Relaxed structures from a DFT study of interstitial O at the 1/2⟨110⟩ edge dislocation in Ir (Fm-3m)

They can include metastable forms and reference structures, such as a clean host or a free molecule. Learned potentials proposed many of the starting structures, and made any amorphous part.

The defect in the dipole's cell (Ir744O), relaxed in PBEsol with the first 504 atoms held:
745
Lattice="42.242 0 0 0.0701 26.5451 2.3458 0 0 9.383" pbc="T T T"
Ir 19.674 1.133 0.743
Ir 2.668 1.22 0.73
Ir 16.853 1.278 0.72
Ir 5.489 1.352 0.706
Ir 8.315 1.439 0.677
Ir 11.181 1.449 0.669
Ir 14.026 1.4 0.69
Ir 28.224 7.383 0.734
Ir 30.926 7.353 0.733
Ir 33.63 7.372 0.733
Ir 36.332 7.435 0.734
Ir 25.526 7.457 0.736
Ir 39.026 7.532 0.736
Ir 22.84 7.565 0.741
Ir 41.702 7.654 0.747
Ir 22.484 0.992 0.763
Ir 20.177 7.7 0.76
Ir 2.107 7.796 0.775
Ir 17.555 7.863 0.803
Ir 4.707 7.96 0.83
Ir 7.276 8.044 0.896
Ir 9.841 8.022 0.949
Ir 12.414 8.031 0.931
Ir 14.977 8.009 0.867
Ir 6.8 3.602 1.431
Ir 9.733 3.622 1.377
Ir 12.665 3.618 1.392
Ir 26.747 3.003 1.547
Ir 23.969 3.109 1.533
Ir 21.181 3.238 1.515
Ir 40.616 3.198 1.523
Ir 1.162 3.329 1.503
Ir 18.383 3.382 1.49
Ir 3.962 3.468 1.474
Ir 15.565 3.534 1.456
Ir 26.924 9.634 1.507
Ir 29.598 9.582 1.502
Ir 32.273 9.576 1.502
Ir 34.949 9.616 1.505
Ir 24.257 9.728 1.515
Ir 37.622 9.698 1.511
Ir 40.283 9.813 1.522
Ir 0.686 9.95 1.541
Ir 21.604 9.854 1.529
Ir 21.813 16.566 1.547
Ir 18.97 10.005 1.554
Ir 3.313 10.1 1.57
Ir 5.931 10.223 1.606
Ir 13.737 10.248 1.623
Ir 16.351 10.158 1.589
Ir 8.541 10.271 1.633
Ir 11.137 10.272 1.638
Ir 19.172 16.71 1.567
Ir 3.149 16.787 1.577
Ir 16.514 16.827 1.579
Ir 5.818 16.881 1.584
Ir 8.494 16.936 1.588
Ir 11.169 16.945 1.59
Ir 13.844 16.908 1.586
Ir 8.284 5.759 2.011
Ir 11.192 5.761 1.983
Ir 14.15 5.728 2.069
Ir 17.116 5.632 2.23
Ir 5.264 5.703 2.182
Ir 30.916 5.138 2.314
Ir 25.435 5.249 2.306
Ir 28.178 5.171 2.312
Ir 36.393 5.227 2.308
Ir 39.138 5.327 2.3
Ir 22.684 5.359 2.296
Ir 41.892 5.447 2.288
Ir 19.923 5.49 2.277
Ir 2.424 5.579 2.26
Ir 28.289 11.823 2.272
Ir 25.635 11.898 2.285
Ir 22.99 12.017 2.301
Ir 41.544 12.115 2.315
Ir 20.355 12.164 2.323
Ir 1.937 12.261 2.339
Ir 23.235 18.714 2.306
Ir 20.597 18.867 2.339
Ir 21.048 25.434 2.341
Ir 4.221 25.648 2.309
Ir 18.241 25.573 2.321
Ir 7.017 25.749 2.291
Ir 15.44 25.696 2.301
Ir 9.823 25.798 2.282
Ir 12.638 25.779 2.285
Ir 17.726 12.317 2.352
Ir 4.569 12.395 2.368
Ir 15.094 12.433 2.383
Ir 7.204 12.476 2.398
Ir 9.835 12.503 2.415
Ir 12.462 12.49 2.409
Ir 17.926 18.993 2.353
Ir 4.428 19.056 2.357
Ir 7.128 19.131 2.358
Ir 15.235 19.091 2.356
Ir 9.832 19.166 2.358
Ir 12.534 19.152 2.358
Ir 23.864 25.29 2.364
Ir 6.901 1.404 3.036
Ir 12.611 1.437 3.022
Ir 9.741 1.451 3.015
Ir 23.885 0.924 3.119
Ir 21.08 1.062 3.099
Ir 1.263 1.153 3.086
Ir 18.266 1.205 3.077
Ir 4.078 1.289 3.065
Ir 15.44 1.345 3.052
Ir 26.874 7.415 3.08
Ir 29.575 7.362 3.079
Ir 32.278 7.357 3.079
Ir 34.981 7.399 3.079
Ir 24.181 7.507 3.083
Ir 37.68 7.48 3.08
Ir 21.505 7.63 3.094
Ir 40.367 7.59 3.086
Ir 0.788 7.722 3.104
Ir 18.86 7.777 3.123
Ir 3.413 7.877 3.145
Ir 24.372 14.179 3.08
Ir 21.742 14.33 3.109
Ir 0.554 14.429 3.126
Ir 19.109 14.479 3.132
Ir 3.196 14.561 3.144
Ir 16.465 14.604 3.149
Ir 19.435 21.139 3.143
Ir 2.979 21.211 3.135
Ir 5.723 21.307 3.128
Ir 13.938 21.339 3.125
Ir 16.682 21.254 3.132
Ir 8.463 21.368 3.123
Ir 11.2 21.38 3.123
Ir 16.264 7.949 3.179
Ir 5.994 8.019 3.209
Ir 13.695 8.034 3.247
Ir 5.849 14.661 3.157
Ir 8.505 14.715 3.168
Ir 11.159 14.723 3.171
Ir 13.813 14.687 3.163
Ir 22.2 21.005 3.166
Ir 8.557 8.041 3.273
Ir 11.129 8.018 3.297
Ir 8.262 3.624 3.741
Ir 11.193 3.619 3.722
Ir 19.783 3.308 3.849
Ir 2.56 3.398 3.836
Ir 5.374 3.54 3.803
Ir 16.979 3.456 3.82
Ir 14.134 3.597 3.773
Ir 28.261 9.602 3.85
Ir 30.936 9.573 3.847
Ir 33.611 9.59 3.849
Ir 25.36 3.052 3.886
Ir 22.576 3.172 3.871
Ir 42.009 3.262 3.859
Ir 25.59 9.676 3.856
Ir 36.286 9.652 3.853
Ir 22.928 9.787 3.867
Ir 38.954 9.752 3.861
Ir 20.285 9.927 3.886
Ir 41.608 9.879 3.876
Ir 2.001 10.024 3.9
Ir 17.659 10.085 3.916
Ir 4.623 10.17 3.934
Ir 23.126 16.487 3.878
Ir 20.495 16.641 3.904
Ir 1.818 16.728 3.917
Ir 4.482 16.838 3.927
Ir 17.845 16.773 3.92
Ir 7.156 16.914 3.933
Ir 9.832 16.946 3.935
Ir 12.507 16.933 3.934
Ir 15.18 16.873 3.929
Ir 20.944 23.258 3.926
Ir 18.154 23.39 3.906
Ir 4.286 23.459 3.897
Ir 7.058 23.548 3.886
Ir 15.374 23.501 3.892
Ir 9.83 23.593 3.882
Ir 12.601 23.575 3.884
Ir 15.043 10.213 3.953
Ir 7.238 10.257 3.968
Ir 9.84 10.274 3.984
Ir 12.435 10.265 3.979
Ir 9.744 5.763 4.33
Ir 6.777 5.737 4.43
Ir 12.648 5.752 4.35
Ir 15.676 5.691 4.517
Ir 24.061 5.301 4.647
Ir 37.765 5.274 4.65
Ir 21.305 5.423 4.634
Ir 40.514 5.385 4.641
Ir 1.031 5.513 4.623
Ir 3.833 5.646 4.58
Ir 18.526 5.561 4.604
Ir 26.962 11.855 4.624
Ir 24.311 11.953 4.638
Ir 5.619 25.703 4.646
Ir 14.04 25.745 4.637
Ir 8.418 25.781 4.63
Ir 11.232 25.798 4.628
Ir 29.547 5.148 4.66
Ir 26.807 5.205 4.655
Ir 40.225 12.045 4.651
Ir 21.671 12.089 4.657
Ir 0.62 12.187 4.672
Ir 19.04 12.241 4.683
Ir 3.253 12.332 4.699
Ir 5.886 12.443 4.729
Ir 16.41 12.382 4.713
Ir 13.778 12.468 4.744
Ir 21.922 18.794 4.672
Ir 19.265 18.933 4.693
Ir 3.081 19.006 4.701
Ir 16.582 19.046 4.701
Ir 5.777 19.098 4.703
Ir 13.885 19.127 4.703
Ir 8.48 19.154 4.704
Ir 11.183 19.165 4.704
Ir 22.454 25.363 4.698
Ir 19.644 25.504 4.677
Ir 2.823 25.587 4.665
Ir 16.84 25.638 4.656
Ir 8.52 12.495 4.755
Ir 11.148 12.501 4.761
Ir 19.675 1.132 5.434
Ir 2.668 1.22 5.422
Ir 16.853 1.279 5.411
Ir 5.489 1.353 5.398
Ir 8.315 1.439 5.369
Ir 11.181 1.449 5.36
Ir 14.027 1.4 5.381
Ir 28.224 7.383 5.425
Ir 30.926 7.353 5.424
Ir 33.63 7.372 5.425
Ir 36.332 7.435 5.425
Ir 25.526 7.457 5.427
Ir 39.026 7.532 5.428
Ir 22.84 7.565 5.433
Ir 41.702 7.653 5.439
Ir 25.687 14.118 5.41
Ir 23.057 14.252 5.441
Ir 22.484 0.992 5.455
Ir 20.177 7.7 5.451
Ir 2.107 7.796 5.467
Ir 17.555 7.863 5.494
Ir 4.706 7.96 5.521
Ir 20.427 14.406 5.467
Ir 1.874 14.498 5.481
Ir 17.789 14.546 5.487
Ir 4.521 14.617 5.497
Ir 7.177 14.694 5.509
Ir 9.832 14.725 5.517
Ir 12.485 14.711 5.514
Ir 15.139 14.652 5.502
Ir 20.814 21.075 5.497
Ir 18.057 21.2 5.483
Ir 4.352 21.263 5.477
Ir 7.094 21.343 5.471
Ir 15.309 21.3 5.474
Ir 9.832 21.38 5.468
Ir 12.568 21.366 5.469
Ir 7.276 8.044 5.588
Ir 9.841 8.022 5.641
Ir 12.414 8.031 5.622
Ir 14.977 8.009 5.559
Ir 15.564 3.534 6.148
Ir 6.8 3.602 6.122
Ir 9.733 3.622 6.068
Ir 12.665 3.618 6.084
Ir 26.747 3.003 6.238
Ir 23.969 3.109 6.225
Ir 21.181 3.238 6.207
Ir 40.616 3.198 6.214
Ir 1.162 3.329 6.194
Ir 18.384 3.381 6.181
Ir 3.962 3.468 6.166
Ir 26.924 9.634 6.198
Ir 29.598 9.582 6.194
Ir 32.273 9.576 6.193
Ir 34.949 9.616 6.197
Ir 24.257 9.728 6.206
Ir 37.622 9.698 6.203
Ir 40.283 9.813 6.213
Ir 0.686 9.95 6.232
Ir 21.604 9.854 6.221
Ir 18.97 10.005 6.245
Ir 21.813 16.566 6.238
Ir 2.897 23.403 6.249
Ir 16.763 23.449 6.244
Ir 5.673 23.508 6.236
Ir 13.988 23.544 6.232
Ir 8.444 23.577 6.229
Ir 11.215 23.592 6.228
Ir 3.313 10.1 6.262
Ir 5.931 10.223 6.298
Ir 13.737 10.248 6.314
Ir 16.351 10.158 6.28
Ir 8.541 10.271 6.324
Ir 11.137 10.272 6.33
Ir 19.172 16.71 6.259
Ir 3.149 16.787 6.269
Ir 16.514 16.827 6.271
Ir 5.818 16.881 6.276
Ir 8.494 16.936 6.28
Ir 11.169 16.945 6.281
Ir 13.844 16.908 6.277
Ir 22.343 23.187 6.283
Ir 19.548 23.326 6.261
Ir 8.284 5.759 6.702
Ir 11.192 5.761 6.675
Ir 14.15 5.728 6.76
Ir 17.116 5.632 6.922
Ir 5.264 5.703 6.873
Ir 30.916 5.138 7.006
Ir 25.435 5.249 6.998
Ir 28.178 5.17 7.004
Ir 36.393 5.227 7
Ir 39.138 5.327 6.992
Ir 22.684 5.359 6.987
Ir 41.892 5.447 6.98
Ir 19.923 5.49 6.968
Ir 2.424 5.579 6.952
Ir 28.289 11.823 6.963
Ir 25.635 11.898 6.976
Ir 22.99 12.017 6.993
Ir 41.544 12.115 7.006
Ir 20.355 12.164 7.015
Ir 1.936 12.261 7.031
Ir 17.726 12.317 7.043
Ir 23.235 18.714 6.997
Ir 20.597 18.867 7.031
Ir 17.926 18.993 7.044
Ir 4.428 19.056 7.048
Ir 7.128 19.131 7.049
Ir 15.235 19.091 7.048
Ir 9.832 19.166 7.05
Ir 12.534 19.152 7.049
Ir 21.048 25.434 7.033
Ir 4.221 25.648 7.001
Ir 18.241 25.573 7.013
Ir 7.017 25.749 6.983
Ir 15.441 25.696 6.992
Ir 9.823 25.798 6.973
Ir 12.638 25.779 6.977
Ir 4.569 12.395 7.059
Ir 15.094 12.433 7.075
Ir 7.204 12.476 7.089
Ir 9.835 12.503 7.106
Ir 12.462 12.49 7.101
Ir 23.864 25.29 7.055
Ir 15.44 1.345 7.743
Ir 6.901 1.405 7.728
Ir 12.611 1.437 7.714
Ir 9.741 1.451 7.706
Ir 23.885 0.924 7.811
Ir 21.08 1.062 7.791
Ir 1.264 1.153 7.778
Ir 18.266 1.205 7.769
Ir 4.078 1.289 7.756
Ir 26.874 7.415 7.772
Ir 29.575 7.362 7.77
Ir 32.278 7.357 7.77
Ir 34.981 7.399 7.771
Ir 24.181 7.507 7.775
Ir 37.68 7.48 7.772
Ir 21.505 7.63 7.786
Ir 40.367 7.59 7.777
Ir 0.788 7.722 7.796
Ir 18.86 7.777 7.815
Ir 3.413 7.877 7.837
Ir 24.372 14.179 7.771
Ir 21.742 14.33 7.801
Ir 0.554 14.429 7.817
Ir 19.109 14.479 7.824
Ir 3.196 14.561 7.835
Ir 16.465 14.604 7.841
Ir 5.849 14.661 7.849
Ir 19.435 21.139 7.835
Ir 2.979 21.211 7.827
Ir 5.723 21.307 7.819
Ir 13.938 21.339 7.817
Ir 16.682 21.254 7.824
Ir 8.463 21.368 7.815
Ir 11.2 21.38 7.814
Ir 16.264 7.949 7.87
Ir 5.994 8.019 7.9
Ir 13.695 8.034 7.938
Ir 8.505 14.715 7.86
Ir 11.159 14.723 7.863
Ir 13.813 14.687 7.855
Ir 22.2 21.005 7.857
Ir 8.558 8.041 7.964
Ir 11.129 8.018 7.988
Ir 8.262 3.625 8.433
Ir 11.194 3.619 8.413
Ir 19.783 3.308 8.541
Ir 2.56 3.398 8.527
Ir 5.374 3.54 8.494
Ir 16.979 3.456 8.511
Ir 14.134 3.597 8.465
Ir 28.261 9.602 8.542
Ir 30.935 9.573 8.539
Ir 33.611 9.59 8.54
Ir 25.59 9.676 8.547
Ir 36.286 9.652 8.545
Ir 25.359 3.052 8.578
Ir 22.576 3.172 8.562
Ir 42.009 3.262 8.551
Ir 22.928 9.787 8.558
Ir 38.954 9.752 8.553
Ir 20.285 9.927 8.577
Ir 41.608 9.879 8.567
Ir 2.001 10.024 8.591
Ir 17.659 10.085 8.608
Ir 4.623 10.17 8.625
Ir 15.043 10.213 8.644
Ir 23.126 16.487 8.569
Ir 20.495 16.641 8.596
Ir 1.818 16.728 8.609
Ir 4.482 16.838 8.619
Ir 17.845 16.773 8.612
Ir 7.156 16.914 8.624
Ir 9.832 16.946 8.627
Ir 12.507 16.933 8.625
Ir 15.18 16.873 8.62
Ir 20.944 23.258 8.617
Ir 18.154 23.39 8.598
Ir 4.286 23.459 8.588
Ir 7.058 23.548 8.577
Ir 15.374 23.501 8.583
Ir 9.83 23.593 8.574
Ir 12.601 23.575 8.575
Ir 7.238 10.257 8.659
Ir 9.84 10.274 8.675
Ir 12.435 10.265 8.671
Ir 9.744 5.764 9.022
Ir 12.648 5.752 9.041
Ir 6.776 5.737 9.122
Ir 15.676 5.691 9.209
Ir 26.807 5.205 9.347
Ir 24.061 5.301 9.339
Ir 37.765 5.274 9.342
Ir 21.305 5.423 9.326
Ir 40.515 5.385 9.332
Ir 1.031 5.513 9.315
Ir 3.833 5.646 9.271
Ir 18.526 5.561 9.295
Ir 26.962 11.855 9.315
Ir 24.311 11.953 9.33
Ir 40.225 12.045 9.342
Ir 21.671 12.089 9.349
Ir 16.84 25.638 9.348
Ir 5.619 25.703 9.337
Ir 14.04 25.745 9.329
Ir 8.418 25.781 9.322
Ir 11.232 25.798 9.319
Ir 29.547 5.148 9.351
Ir 0.62 12.187 9.363
Ir 19.04 12.241 9.374
Ir 3.253 12.332 9.39
Ir 5.886 12.443 9.421
Ir 16.41 12.382 9.404
Ir 8.52 12.495 9.446
Ir 13.777 12.468 9.436
Ir 21.922 18.794 9.363
Ir 19.265 18.933 9.385
Ir 3.081 19.006 9.393
Ir 16.582 19.046 9.392
Ir 5.777 19.098 9.395
Ir 13.885 19.127 9.395
Ir 8.48 19.154 9.395
Ir 11.183 19.165 9.395
Ir 22.454 25.363 9.389
Ir 19.644 25.504 9.369
Ir 2.823 25.587 9.356
Ir 11.148 12.501 9.452
Ir 25.687 14.118 10.101
Ir 23.057 14.252 10.132
Ir 20.427 14.406 10.159
Ir 1.874 14.498 10.172
Ir 17.789 14.546 10.179
Ir 4.521 14.617 10.188
Ir 7.177 14.694 10.201
Ir 9.832 14.725 10.209
Ir 12.485 14.711 10.206
Ir 15.139 14.652 10.194
Ir 20.814 21.075 10.189
Ir 18.057 21.2 10.175
Ir 4.352 21.263 10.168
Ir 7.094 21.343 10.162
Ir 15.309 21.3 10.166
Ir 9.832 21.38 10.16
Ir 12.568 21.366 10.161
Ir 2.897 23.403 10.941
Ir 16.763 23.449 10.936
Ir 5.673 23.508 10.928
Ir 13.988 23.544 10.924
Ir 8.444 23.577 10.92
Ir 11.215 23.592 10.92
Ir 22.343 23.187 10.975
Ir 19.548 23.326 10.952
Ir 42.109 1.092 0.746
Ir 30.907 0.688 0.789
Ir 33.703 0.727 0.779
Ir 28.073 0.773 0.803
Ir 36.507 0.83 0.764
Ir 25.279 0.869 0.782
Ir 39.307 0.962 0.755
Ir 29.529 2.928 1.546
Ir 32.291 2.918 1.544
Ir 35.057 2.974 1.537
Ir 37.834 3.081 1.529
Ir 29.655 16.236 1.475
Ir 32.241 16.213 1.474
Ir 27.049 16.286 1.492
Ir 34.854 16.26 1.495
Ir 24.435 16.41 1.52
Ir 37.468 16.386 1.521
Ir 40.093 16.527 1.547
Ir 0.491 16.663 1.565
Ir 33.491 18.409 2.232
Ir 28.389 18.459 2.217
Ir 30.951 18.5 2.196
Ir 33.652 5.153 2.309
Ir 30.942 11.787 2.27
Ir 33.599 11.802 2.277
Ir 36.255 11.871 2.286
Ir 38.903 11.982 2.298
Ir 25.826 18.548 2.263
Ir 36.048 18.552 2.277
Ir 38.668 18.687 2.311
Ir 41.312 18.823 2.336
Ir 38.08 25.268 2.339
Ir 40.88 25.401 2.334
Ir 1.431 25.528 2.324
Ir 1.74 18.947 2.351
Ir 32.409 25.003 2.37
Ir 29.478 25.091 2.424
Ir 35.238 25.12 2.354
Ir 26.67 25.17 2.388
Ir 29.633 14.014 3.036
Ir 32.259 13.995 3.038
Ir 29.499 0.714 3.137
Ir 32.3 0.697 3.131
Ir 26.672 0.819 3.14
Ir 35.104 0.77 3.113
Ir 37.908 0.897 3.106
Ir 40.709 1.027 3.097
Ir 34.895 14.048 3.058
Ir 27.002 14.068 3.054
Ir 37.53 14.154 3.083
Ir 40.164 14.282 3.102
Ir 34.322 20.675 3.119
Ir 37.068 20.845 3.094
Ir 39.788 20.97 3.118
Ir 0.266 21.095 3.129
Ir 25.01 20.87 3.224
Ir 27.88 20.774 3.366
Ir 30.761 20.772 3.504
Ir 30.952 16.225 3.818
Ir 33.545 16.228 3.828
Ir 28.353 16.251 3.826
Ir 30.907 2.917 3.893
Ir 33.672 2.936 3.887
Ir 28.142 2.958 3.89
Ir 36.445 3.023 3.879
Ir 39.224 3.14 3.871
Ir 25.743 16.341 3.851
Ir 36.164 16.307 3.85
Ir 38.783 16.454 3.879
Ir 41.412 16.594 3.901
Ir 32.571 22.724 3.923
Ir 38.217 23.096 3.915
Ir 41 23.224 3.907
Ir 1.52 23.348 3.905
Ir 29.332 22.912 4.045
Ir 35.375 22.95 3.967
Ir 26.535 22.984 3.992
Ir 23.734 23.115 3.951
Ir 29.671 18.459 4.54
Ir 32.235 18.484 4.54
Ir 29.614 11.794 4.617
Ir 32.27 11.79 4.618
Ir 34.927 11.832 4.628
Ir 37.581 11.921 4.636
Ir 34.773 18.446 4.605
Ir 27.112 18.493 4.585
Ir 24.537 18.63 4.634
Ir 37.365 18.61 4.638
Ir 32.284 5.136 4.657
Ir 35.019 5.182 4.653
Ir 39.99 18.753 4.673
Ir 0.403 18.887 4.691
Ir 30.968 24.996 4.727
Ir 33.801 25.059 4.704
Ir 25.26 25.231 4.722
Ir 36.681 25.193 4.692
Ir 39.483 25.336 4.683
Ir 42.277 25.466 4.675
Ir 28.061 25.13 4.756
Ir 39.306 0.962 5.447
Ir 42.109 1.092 5.438
Ir 28.318 14.034 5.389
Ir 30.946 14.001 5.379
Ir 33.576 14.018 5.391
Ir 36.212 14.09 5.416
Ir 38.846 14.22 5.439
Ir 35.836 20.668 5.399
Ir 30.887 0.716 5.492
Ir 33.705 0.723 5.469
Ir 28.074 0.772 5.488
Ir 36.503 0.833 5.456
Ir 25.278 0.869 5.476
Ir 41.479 14.356 5.459
Ir 23.579 20.934 5.529
Ir 38.454 20.901 5.463
Ir 41.156 21.033 5.468
Ir 1.634 21.155 5.478
Ir 26.413 20.815 5.624
Ir 29.394 20.737 5.815
Ir 32.134 20.744 5.824
Ir 29.517 2.94 6.242
Ir 32.29 2.917 6.237
Ir 35.059 2.975 6.229
Ir 37.836 3.084 6.222
Ir 29.655 16.232 6.166
Ir 32.246 16.224 6.161
Ir 27.049 16.286 6.183
Ir 34.853 16.258 6.188
Ir 24.435 16.41 6.211
Ir 37.474 16.371 6.211
Ir 40.096 16.524 6.237
Ir 0.493 16.663 6.256
Ir 25.127 23.047 6.316
Ir 33.853 23.026 6.34
Ir 36.812 23.007 6.27
Ir 39.607 23.16 6.257
Ir 0.133 23.287 6.252
O 34.102 21.056 6.368
Ir 27.958 22.924 6.369
Ir 30.781 22.904 6.405
Ir 33.505 18.406 6.949
Ir 28.388 18.457 6.91
Ir 30.946 18.484 6.879
Ir 33.652 5.156 7.001
Ir 30.942 11.787 6.962
Ir 33.598 11.802 6.969
Ir 36.254 11.873 6.978
Ir 38.904 11.98 6.989
Ir 25.826 18.549 6.956
Ir 36.069 18.523 6.96
Ir 38.672 18.687 7.007
Ir 41.317 18.82 7.028
Ir 1.74 18.948 7.043
Ir 35.264 25.121 7.043
Ir 38.074 25.267 7.037
Ir 40.876 25.401 7.026
Ir 1.431 25.527 7.015
Ir 32.319 25.04 7.102
Ir 29.495 25.095 7.103
Ir 26.665 25.17 7.083
Ir 29.633 14.014 7.729
Ir 32.259 14.004 7.726
Ir 27.002 14.068 7.746
Ir 29.477 0.736 7.843
Ir 32.309 0.694 7.825
Ir 26.676 0.817 7.828
Ir 35.101 0.772 7.812
Ir 37.901 0.891 7.793
Ir 40.708 1.026 7.788
Ir 34.895 14.045 7.751
Ir 37.53 14.151 7.774
Ir 40.163 14.287 7.795
Ir 37.064 20.82 7.803
Ir 39.792 20.969 7.808
Ir 0.254 21.096 7.823
Ir 25.002 20.87 7.916
Ir 27.89 20.777 8.049
Ir 30.828 20.744 8.197
Ir 33.62 20.65 8.384
Ir 30.956 16.232 8.511
Ir 33.549 16.217 8.526
Ir 25.743 16.339 8.543
Ir 28.353 16.252 8.517
Ir 36.165 16.308 8.544
Ir 30.909 2.915 8.583
Ir 33.673 2.944 8.576
Ir 28.134 2.967 8.588
Ir 36.444 3.025 8.57
Ir 39.223 3.137 8.561
Ir 38.782 16.455 8.572
Ir 41.411 16.596 8.594
Ir 35.355 22.888 8.609
Ir 23.733 23.117 8.644
Ir 38.195 23.092 8.611
Ir 40.987 23.226 8.603
Ir 1.518 23.346 8.595
Ir 29.398 22.902 8.741
Ir 26.53 22.982 8.683
Ir 32.298 22.898 8.767
Ir 29.666 18.447 9.24
Ir 32.283 5.137 9.349
Ir 35.02 5.184 9.345
Ir 29.614 11.795 9.308
Ir 32.271 11.79 9.309
Ir 34.927 11.832 9.32
Ir 37.581 11.921 9.328
Ir 34.797 18.439 9.285
Ir 27.11 18.492 9.275
Ir 32.232 18.508 9.256
Ir 24.535 18.628 9.325
Ir 37.357 18.618 9.327
Ir 39.988 18.758 9.364
Ir 0.404 18.887 9.383
Ir 28.073 25.124 9.438
Ir 33.821 25.052 9.39
Ir 25.26 25.23 9.415
Ir 36.645 25.187 9.383
Ir 39.481 25.335 9.374
Ir 42.276 25.465 9.366
Ir 30.906 25.071 9.466
Ir 28.318 14.035 10.081
Ir 30.944 13.997 10.07
Ir 33.576 14.02 10.084
Ir 36.214 14.089 10.11
Ir 38.846 14.218 10.131
Ir 35.706 20.753 10.132
Ir 41.479 14.359 10.152
Ir 23.588 20.934 10.223
Ir 38.423 20.906 10.153
Ir 41.138 21.036 10.166
Ir 1.627 21.155 10.167
Ir 26.446 20.816 10.319
Ir 29.38 20.743 10.479
Ir 32.253 20.773 10.624
Ir 39.605 23.163 10.95
Ir 0.139 23.286 10.943
Ir 34.009 22.827 10.975
Ir 27.964 22.929 11.045
Ir 25.132 23.045 11.007
Ir 36.809 23.027 10.965
Ir 30.785 22.891 11.135
